Relaxed structures from a DFT study of these cases:
- MoCl5 adsorbed on a full inhibitor layer of hexanethiol (bound by HexSH → C6H13* + S* + ½ H2; 2.6 per nm²) on bare Mo(110)
- the reaction MoCl5 → MoCl4* + Cl* at a full inhibitor layer of hexanethiol (bound by HexSH → C6H13* + S* + ½ H2; 2.6 per nm²) on bare Mo(110)
- MoCl5 adsorbed on a full inhibitor layer of hexanethiol (bound by HexSH → C6H13* + S* + ½ H2; 2.6 per nm²), less one molecule per cell, on bare Mo(110)

They can include metastable forms and reference structures, such as a clean host or a free molecule. Learned potentials proposed many of the starting structures, and made any amorphous part.

A slab (C18Cl5H39Mo89S3, net moment 0.5 μB), relaxed in r2SCAN+rVV10 with the first 44 atoms held:
154
Lattice="12.9631 0 0 -6.1003 11.8623 0 0 0 27.5" pbc="T T F"
Mo 6.482 0 6
Mo 9.15 0.539 6
Mo 11.819 1.078 6
Mo 1.525 1.618 6
Mo 4.194 2.157 6
Mo 6.863 2.696 6
Mo 9.532 3.235 6
Mo -0.762 3.774 6
Mo 1.906 4.314 6
Mo 4.575 4.853 6
Mo 7.244 5.392 6
Mo -3.05 5.931 6
Mo -0.381 6.47 6
Mo 2.288 7.01 6
Mo 4.957 7.549 6
Mo 7.625 8.088 6
Mo -2.669 8.627 6
Mo 0 9.166 6
Mo 2.669 9.706 6
Mo 5.338 10.245 6
Mo -4.957 10.784 6
Mo -2.288 11.323 6
Mo 0 0 8.223
Mo 2.669 0.539 8.223
Mo 5.338 1.078 8.223
Mo 8.007 1.618 8.223
Mo 10.676 2.157 8.223
Mo 0.381 2.696 8.223
Mo 3.05 3.235 8.223
Mo 5.719 3.774 8.223
Mo 8.388 4.314 8.223
Mo -1.906 4.853 8.223
Mo 0.763 5.392 8.223
Mo 3.431 5.931 8.223
Mo 6.1 6.47 8.223
Mo 8.769 7.01 8.223
Mo -1.525 7.549 8.223
Mo 1.144 8.088 8.223
Mo 3.813 8.627 8.223
Mo 6.482 9.166 8.223
Mo -3.813 9.706 8.223
Mo -1.144 10.245 8.223
Mo 1.525 10.784 8.223
Mo 4.194 11.323 8.223
Mo 11.841 1.079 10.413
Mo 4.592 4.83 10.398
Mo 4.949 7.553 10.419
Mo -0.015 9.199 10.391
Mo -2.298 11.326 10.441
Mo 6.468 0.021 10.464
Mo 9.146 0.517 10.46
Mo 1.52 1.628 10.452
Mo 4.196 2.165 10.471
Mo 6.891 2.705 10.452
Mo 9.555 3.219 10.454
Mo -0.748 3.77 10.486
Mo 1.895 4.304 10.494
Mo 7.235 5.398 10.467
Mo -3.034 5.935 10.501
Mo -0.381 6.457 10.469
Mo 2.288 7.013 10.45
Mo 7.602 8.08 10.46
Mo -2.677 8.619 10.461
Mo 2.658 9.708 10.497
Mo 5.327 10.222 10.486
Mo -4.96 10.774 10.453
Mo 3.49 5.931 12.536
Mo 2.731 0.526 12.595
Mo 5.359 1.07 12.562
Mo 10.646 2.138 12.569
Mo 3.019 3.245 12.65
Mo 8.41 4.231 12.62
Mo 6.079 6.448 12.573
Mo -1.459 7.63 12.556
Mo 1.06 8.092 12.574
Mo -3.91 9.671 12.582
Mo 4.238 11.398 12.601
Mo -6.05 11.835 12.582
Mo 7.962 1.587 12.713
Mo 0.402 2.66 12.683
Mo 5.671 3.773 12.672
Mo -1.863 4.886 12.739
Mo 0.802 5.41 12.722
Mo 3.794 8.583 12.716
Mo 6.462 9.161 12.674
Mo -1.16 10.293 12.703
Mo 1.509 10.747 12.658
Mo 8.76 7.002 12.75
S 2.28 6.976 14.325
S -2.43 6.624 14.418
S 3.149 10.252 14.374
C 7.452 10.284 14.391
C -1.78 11.8 14.403
C 1.305 3.707 14.461
H -1.531 9.519 14.47
H 3.276 0.334 14.605
H -0.139 1.997 14.582
Cl 10.012 3.471 14.638
H 5.95 8.656 14.639
H -5.634 11.379 14.627
Cl 7.273 6.085 14.71
H -4.465 10.052 14.715
Mo 7.324 3.508 14.787
H 2.349 3.589 14.81
H 1.053 4.75 14.766
H 4.974 0.69 14.877
Cl 4.905 3.489 15.096
C -1.631 10.472 15.143
Cl 7.698 1.182 15.177
C 0.396 2.772 15.243
C 6.466 9.493 15.233
H 5.627 10.144 15.484
H -2.579 10.213 15.624
H -0.437 3.333 15.672
H 0.433 10.719 15.655
H 1.903 1.363 15.838
H -0.049 8.295 15.819
C -0.482 10.373 16.14
H 7.874 8.185 16.206
C 1.121 1.969 16.314
H 12.599 0.418 16.471
H 5.478 7.293 16.457
C 7.014 8.804 16.478
C -0.266 8.959 16.666
H -2.331 8.348 16.846
H 1.641 2.681 16.963
H -0.684 11.066 16.966
C 0.201 1.081 17.139
Cl 7.741 4.023 17.097
H -0.92 6.311 17.124
C 5.948 7.967 17.185
H 4.423 9.503 17.156
H 7.386 9.582 17.154
H 0.637 8.954 17.287
C -1.429 8.383 17.466
H -0.548 1.705 17.642
H 3.249 7.367 17.625
H -4.407 11.485 17.667
H 6.429 7.316 17.921
C 4.859 8.792 17.866
C -1.128 6.977 17.967
C 0.951 0.249 18.177
H -1.656 9.045 18.31
C 3.748 7.915 18.429
H -1.969 6.556 18.52
H -0.252 6.974 18.62
H 5.307 9.391 18.667
H -5.855 11.424 18.653
H 2.44 1.701 18.836
H 2.994 8.508 18.949
H 4.145 7.181 19.133
C 1.642 1.083 19.25
H 0.929 1.746 19.744
H 2.088 0.445 20.014

A slab (C18Cl5H39Mo89S3, net moment 0.5 μB), relaxed in r2SCAN+rVV10 with the first 44 atoms held:
154
Lattice="12.9631 0 0 -6.1003 11.8623 0 0 0 27.5" pbc="T T F"
Mo 6.482 0 6
Mo 9.15 0.539 6
Mo 11.819 1.078 6
Mo 1.525 1.618 6
Mo 4.194 2.157 6
Mo 6.863 2.696 6
Mo 9.532 3.235 6
Mo -0.762 3.774 6
Mo 1.906 4.314 6
Mo 4.575 4.853 6
Mo 7.244 5.392 6
Mo -3.05 5.931 6
Mo -0.381 6.47 6
Mo 2.288 7.01 6
Mo 4.957 7.549 6
Mo 7.625 8.088 6
Mo -2.669 8.627 6
Mo 0 9.166 6
Mo 2.669 9.706 6
Mo 5.338 10.245 6
Mo -4.957 10.784 6
Mo -2.288 11.323 6
Mo 0 0 8.223
Mo 2.669 0.539 8.223
Mo 5.338 1.078 8.223
Mo 8.007 1.618 8.223
Mo 10.676 2.157 8.223
Mo 0.381 2.696 8.223
Mo 3.05 3.235 8.223
Mo 5.719 3.774 8.223
Mo 8.388 4.314 8.223
Mo -1.906 4.853 8.223
Mo 0.763 5.392 8.223
Mo 3.431 5.931 8.223
Mo 6.1 6.47 8.223
Mo 8.769 7.01 8.223
Mo -1.525 7.549 8.223
Mo 1.144 8.088 8.223
Mo 3.813 8.627 8.223
Mo 6.482 9.166 8.223
Mo -3.813 9.706 8.223
Mo -1.144 10.245 8.223
Mo 1.525 10.784 8.223
Mo 4.194 11.323 8.223
Mo 11.841 1.082 10.413
Mo 4.594 4.83 10.399
Mo 4.949 7.553 10.422
Mo -0.015 9.199 10.389
Mo -2.299 11.326 10.441
Mo 6.468 0.02 10.463
Mo 9.146 0.517 10.461
Mo 1.521 1.629 10.452
Mo 4.195 2.166 10.469
Mo 6.893 2.704 10.453
Mo 9.554 3.219 10.451
Mo -0.749 3.771 10.486
Mo 1.895 4.305 10.496
Mo 7.234 5.399 10.47
Mo -3.034 5.938 10.502
Mo -0.38 6.457 10.469
Mo 2.289 7.013 10.453
Mo 7.601 8.081 10.464
Mo -2.677 8.62 10.461
Mo 2.658 9.708 10.497
Mo 5.326 10.221 10.488
Mo -4.961 10.775 10.452
Mo 3.49 5.93 12.539
Mo 2.732 0.527 12.593
Mo 5.358 1.067 12.56
Mo 10.636 2.138 12.564
Mo 3.023 3.242 12.65
Mo 8.417 4.231 12.616
Mo 6.082 6.447 12.584
Mo -1.459 7.634 12.556
Mo 1.063 8.089 12.574
Mo -3.912 9.677 12.585
Mo 4.238 11.399 12.603
Mo -6.055 11.836 12.577
Mo 7.955 1.587 12.714
Mo 0.4 2.665 12.682
Mo 5.672 3.777 12.675
Mo -1.863 4.894 12.737
Mo 0.803 5.407 12.728
Mo 3.797 8.583 12.723
Mo 6.459 9.162 12.673
Mo -1.159 10.293 12.698
Mo 1.511 10.746 12.655
Mo 8.755 7.006 12.755
S 2.279 6.972 14.328
S -2.431 6.632 14.417
S 3.146 10.256 14.376
C 7.448 10.305 14.383
C -1.77 11.797 14.402
H -0.216 2.025 14.494
C 1.298 3.686 14.475
H -1.519 9.515 14.46
H 3.286 0.323 14.609
Cl 10.005 3.493 14.633
H -5.642 11.402 14.614
Cl 7.257 6.144 14.737
H 5.988 8.663 14.719
H -4.462 10.087 14.7
H 2.339 3.537 14.822
Mo 7.318 3.56 14.793
H 1.062 4.728 14.789
H 4.981 0.691 14.875
Cl 4.9 3.505 15.101
C -1.606 10.468 15.137
Cl 7.692 1.23 15.181
C 0.362 2.74 15.202
C 6.485 9.527 15.27
H 5.641 10.176 15.507
H -2.545 10.204 15.634
H 0.465 10.733 15.609
H 1.827 1.269 15.702
H -0.455 3.303 15.662
H 0 8.3 15.755
C -0.436 10.371 16.11
C 1.031 1.822 16.214
H 7.955 8.315 16.276
C 7.084 8.926 16.538
H 0.304 1.078 16.564
C -0.191 8.954 16.615
H 5.689 7.294 16.683
H -2.248 8.338 16.864
H -0.628 11.054 16.946
H -0.826 6.295 17.042
H 2.379 3.274 17.064
Cl 7.73 4.064 17.107
H 4.382 9.417 17.077
H 3 0.062 17.225
H 0.733 8.95 17.204
H 7.454 9.755 17.156
C 6.075 8.093 17.326
C 1.604 2.579 17.408
C -1.321 8.36 17.448
H 4.117 1.407 17.485
H 0.813 3.192 17.854
C -1 6.943 17.906
H 3.472 7.262 17.913
C 4.899 8.889 17.885
C 3.344 0.794 17.96
H 6.594 7.587 18.146
H -1.513 9.003 18.315
C 2.198 1.658 18.472
H -1.817 6.51 18.484
H -0.097 6.927 18.523
C 3.896 7.996 18.603
H 5.273 9.66 18.568
H 3.814 0.238 18.773
H 1.406 1.019 18.878
H 3.072 8.576 19.022
H 2.553 2.272 19.304
H 4.37 7.447 19.42

A slab (C18Cl5H39Mo89S3, net moment 0.5 μB), relaxed in r2SCAN+rVV10 with the first 44 atoms held:
154
Lattice="12.9631 0 0 -6.1003 11.8623 0 0 0 27.5" pbc="T T F"
Mo 6.482 0 6
Mo 9.15 0.539 6
Mo 11.819 1.078 6
Mo 1.525 1.618 6
Mo 4.194 2.157 6
Mo 6.863 2.696 6
Mo 9.532 3.235 6
Mo -0.762 3.774 6
Mo 1.906 4.314 6
Mo 4.575 4.853 6
Mo 7.244 5.392 6
Mo -3.05 5.931 6
Mo -0.381 6.47 6
Mo 2.288 7.01 6
Mo 4.957 7.549 6
Mo 7.625 8.088 6
Mo -2.669 8.627 6
Mo 0 9.166 6
Mo 2.669 9.706 6
Mo 5.338 10.245 6
Mo -4.957 10.784 6
Mo -2.288 11.323 6
Mo 0 0 8.223
Mo 2.669 0.539 8.223
Mo 5.338 1.078 8.223
Mo 8.007 1.618 8.223
Mo 10.676 2.157 8.223
Mo 0.381 2.696 8.223
Mo 3.05 3.235 8.223
Mo 5.719 3.774 8.223
Mo 8.388 4.314 8.223
Mo -1.906 4.853 8.223
Mo 0.763 5.392 8.223
Mo 3.431 5.931 8.223
Mo 6.1 6.47 8.223
Mo 8.769 7.01 8.223
Mo -1.525 7.549 8.223
Mo 1.144 8.088 8.223
Mo 3.813 8.627 8.223
Mo 6.482 9.166 8.223
Mo -3.813 9.706 8.223
Mo -1.144 10.245 8.223
Mo 1.525 10.784 8.223
Mo 4.194 11.323 8.223
Mo 11.841 1.079 10.416
Mo 4.593 4.833 10.4
Mo 4.952 7.553 10.423
Mo -0.014 9.2 10.389
Mo -2.298 11.329 10.439
Mo 6.469 0.021 10.462
Mo 9.147 0.518 10.46
Mo 1.52 1.628 10.453
Mo 4.197 2.167 10.469
Mo 6.892 2.705 10.452
Mo 9.555 3.218 10.451
Mo -0.751 3.77 10.484
Mo 1.895 4.305 10.494
Mo 7.234 5.398 10.469
Mo -3.035 5.937 10.502
Mo -0.379 6.457 10.469
Mo 2.289 7.014 10.454
Mo 7.602 8.081 10.464
Mo -2.675 8.619 10.456
Mo 2.66 9.709 10.497
Mo 5.328 10.221 10.488
Mo -4.963 10.777 10.452
Mo 3.495 5.932 12.539
Mo 2.73 0.532 12.592
Mo 5.357 1.069 12.559
Mo 10.637 2.139 12.567
Mo 3.019 3.243 12.646
Mo 8.415 4.231 12.614
Mo 6.086 6.443 12.588
Mo -1.461 7.635 12.553
Mo 1.061 8.095 12.574
Mo -3.906 9.691 12.573
Mo 1.511 10.749 12.65
Mo 4.241 11.397 12.607
Mo -6.067 11.835 12.585
Mo 7.958 1.588 12.713
Mo 0.4 2.664 12.681
Mo 5.673 3.775 12.675
Mo -1.862 4.892 12.738
Mo 0.801 5.407 12.724
Mo 3.806 8.585 12.722
Mo 6.472 9.156 12.677
Mo -1.159 10.293 12.7
Mo 8.754 7.003 12.753
S 2.25 6.95 14.318
S -2.435 6.631 14.414
S 3.146 10.252 14.371
C 7.517 10.272 14.376
C -1.761 11.801 14.406
H -0.197 2.013 14.505
C 1.301 3.686 14.468
H -1.506 9.521 14.47
H 3.296 0.326 14.613
Cl 10.006 3.495 14.637
H -4.354 10.207 14.629
H 5.963 8.729 14.714
H -5.723 11.327 14.657
H 2.344 3.544 14.812
Mo 7.32 3.55 14.796
H 1.062 4.728 14.78
Cl 7.233 6.119 14.763
H 4.99 0.697 14.876
Cl 4.902 3.514 15.097
C -1.59 10.474 15.145
Cl 7.707 1.223 15.177
C 0.372 2.741 15.206
C 6.774 9.295 15.277
H 7.473 8.514 15.579
H -2.525 10.21 15.649
H 0.48 10.753 15.608
H 1.852 1.291 15.725
H -0.449 3.302 15.659
H 0.057 8.323 15.742
H 4.819 7.474 15.937
C -0.415 10.383 16.112
C 1.052 1.844 16.23
H 5.272 10.534 16.219
C 6.098 9.878 16.515
H 0.332 1.101 16.593
C -0.154 8.965 16.607
H 3.626 8.501 16.695
H -2.201 8.308 16.827
C 4.512 7.891 16.902
H -0.724 6.297 16.989
H 6.837 10.504 17.029
H -0.609 11.06 16.952
H 2.377 3.334 17.051
Cl 7.717 4.018 17.122
H 3.092 0.159 17.249
H 0.764 8.969 17.205
C 1.618 2.629 17.41
H 3.34 6.14 17.409
C -1.281 8.34 17.421
H 4.169 1.535 17.514
C 5.615 8.781 17.466
H 6.472 8.155 17.745
C 4.152 6.738 17.829
H 0.817 3.233 17.851
C -0.936 6.923 17.861
C 3.41 0.903 17.985
H 5.01 6.078 17.979
H -1.495 8.966 18.295
H -1.757 6.457 18.409
H 5.261 9.245 18.393
C 2.235 1.737 18.484
H -0.05 6.915 18.5
H 3.886 0.363 18.805
H 3.83 7.103 18.808
H 1.463 1.077 18.896
H 2.569 2.37 19.311

A slab (C18Cl5H39Mo89S3, net moment 1 μB), relaxed in r2SCAN+rVV10 with the first 44 atoms held:
154
Lattice="12.9631 0 0 -6.1003 11.8623 0 0 0 27.5" pbc="T T F"
Mo 6.482 0 6
Mo 9.15 0.539 6
Mo 11.819 1.078 6
Mo 1.525 1.618 6
Mo 4.194 2.157 6
Mo 6.863 2.696 6
Mo 9.532 3.235 6
Mo -0.762 3.774 6
Mo 1.906 4.314 6
Mo 4.575 4.853 6
Mo 7.244 5.392 6
Mo -3.05 5.931 6
Mo -0.381 6.47 6
Mo 2.288 7.01 6
Mo 4.957 7.549 6
Mo 7.625 8.088 6
Mo -2.669 8.627 6
Mo 0 9.166 6
Mo 2.669 9.706 6
Mo 5.338 10.245 6
Mo -4.957 10.784 6
Mo -2.288 11.323 6
Mo 0 0 8.223
Mo 2.669 0.539 8.223
Mo 5.338 1.078 8.223
Mo 8.007 1.618 8.223
Mo 10.676 2.157 8.223
Mo 0.381 2.696 8.223
Mo 3.05 3.235 8.223
Mo 5.719 3.774 8.223
Mo 8.388 4.314 8.223
Mo -1.906 4.853 8.223
Mo 0.763 5.392 8.223
Mo 3.431 5.931 8.223
Mo 6.1 6.47 8.223
Mo 8.769 7.01 8.223
Mo -1.525 7.549 8.223
Mo 1.144 8.088 8.223
Mo 3.813 8.627 8.223
Mo 6.482 9.166 8.223
Mo -3.813 9.706 8.223
Mo -1.144 10.245 8.223
Mo 1.525 10.784 8.223
Mo 4.194 11.323 8.223
Mo 11.835 1.098 10.431
Mo 6.887 2.691 10.443
Mo 9.554 3.236 10.411
Mo 4.59 4.826 10.397
Mo 7.22 5.417 10.413
Mo -0.372 6.448 10.436
Mo 4.948 7.55 10.445
Mo -0.025 9.179 10.421
Mo -4.969 10.791 10.435
Mo 6.457 0 10.454
Mo 9.165 0.532 10.469
Mo 1.525 1.635 10.452
Mo 4.209 2.154 10.46
Mo -0.759 3.766 10.507
Mo 1.902 4.306 10.486
Mo -3.042 5.937 10.465
Mo 2.287 7.005 10.459
Mo 7.629 8.108 10.485
Mo -2.669 8.63 10.485
Mo 2.66 9.708 10.501
Mo 5.324 10.221 10.487
Mo -2.298 11.324 10.484
Mo 8.394 4.366 12.521
Mo -6.042 11.826 12.54
Mo 2.74 0.496 12.59
Mo 5.368 1.098 12.621
Mo 8.014 1.693 12.606
Mo 3.051 3.273 12.626
Mo 5.671 3.718 12.602
Mo 3.517 5.914 12.575
Mo 6.072 6.436 12.551
Mo 8.737 6.977 12.646
Mo -1.523 7.568 12.582
Mo 1.02 8.069 12.58
Mo 1.492 10.774 12.642
Mo 4.222 11.389 12.607
Mo 10.686 2.152 12.701
Mo 0.457 2.653 12.703
Mo -1.894 4.797 12.724
Mo 0.787 5.395 12.688
Mo 3.745 8.611 12.731
Mo 6.451 9.181 12.696
Mo -3.896 9.699 12.704
Mo -1.049 10.305 12.758
S 2.31 7.015 14.319
C 1.464 3.702 14.427
S -2.982 8.154 14.353
S 3.065 10.293 14.382
C 7.321 10.333 14.438
C -1.748 11.838 14.426
H 5.837 8.64 14.521
H 3.247 0.116 14.604
H 0.197 1.888 14.625
Cl 7.665 5.677 14.595
H 7.081 11.411 14.638
H 2.562 3.649 14.683
H -0.882 9.762 14.706
Cl 6.779 2.364 14.764
Mo 9.12 3.441 14.801
H 1.187 4.723 14.769
H -4.608 10.207 14.822
H 4.8 0.889 14.852
Cl 10.529 1.531 15.114
Cl -1.946 4.928 15.185
C 6.358 9.444 15.195
C 0.696 2.698 15.263
C -1.295 10.658 15.286
H 5.494 10.029 15.516
H 2.35 1.415 15.71
H -0.148 3.18 15.757
H -2.162 10.209 15.774
H 0.609 11.514 15.816
H 7.837 8.107 15.997
H 5.609 6.931 16.054
H 0.891 9.115 16.17
C 1.568 1.95 16.263
C 6.929 8.61 16.336
C -0.202 10.962 16.303
H 0.071 0.424 16.568
H -1.411 8.446 16.804
H 4.131 8.786 16.797
H 2.088 2.696 16.872
C 5.931 7.589 16.873
C 0.351 9.687 16.937
Cl 8.657 3.601 17.145
H 7.231 9.299 17.134
H -3.902 11.203 17.127
H -0.623 11.622 17.071
C 0.806 0.98 17.16
H 3.431 6.446 17.307
H 0.497 6.993 17.542
C 4.692 8.191 17.526
H 6.443 6.94 17.592
C -0.708 8.789 17.57
H 1.099 9.963 17.689
H 0.225 1.549 17.895
C -4.375 11.854 17.876
H 3.498 1.236 18.114
C 3.778 7.117 18.098
C -0.106 7.568 18.251
H 4.999 8.883 18.32
H -1.297 9.369 18.292
H -4.981 11.197 18.507
H -0.881 6.908 18.643
H 2.897 7.55 18.572
C 2.804 0.654 18.724
H 4.301 6.511 18.842
H 0.543 7.857 19.08
H -2.71 11.772 19.265
H 2.362 1.33 19.459
